Relaxed surfaces of Sr3O4H2 (R-3m)

Miller indices refer to the conventional cell with roughly a = 3.7 Å, c = 33.2 Å. A slab's termination, or an adsorbate's site, needn't be the most stable one. Unless it was free, the lattice is the bulk crystal's, which may come from another functional.

A (0001) slab (2 H, 4 O and 3 Sr atoms), relaxed in r2SCAN+rVV10:
9
Lattice="3.7068 0 0 -1.8534 3.2102 0 0 0 25.7076" pbc="T T F"
H 0 0 7.707
O 0 0 8.666
Sr 0 2.14 9.911
O 1.853 1.07 11.387
Sr 0 0 12.854
O 0 2.14 14.32
Sr 1.853 1.07 15.796
O 0 0 17.042
H 0 0 18.001

A (0001) slab (4 H, 8 O and 6 Sr atoms), relaxed in r2SCAN+rVV10 with the first 10 atoms held:
18
Lattice="3.7068 0 0 -1.8534 3.2102 0 0 0 36.5442" pbc="T T F"
Sr 0 0 12.854
O 0 2.14 14.319
Sr 1.853 1.07 15.793
O 0 0 17.044
H 0 0 18.008
H 0 2.14 18.537
O 0 2.14 19.5
Sr 1.853 1.07 20.752
O 0 0 22.225
Sr 0 2.14 23.69
H 0 0 7.707
O 0 0 8.666
Sr 0 2.14 9.911
O 1.853 1.07 11.387
O 1.853 1.07 25.157
Sr 0 0 26.633
O 0 2.14 27.879
H 0 2.14 28.837
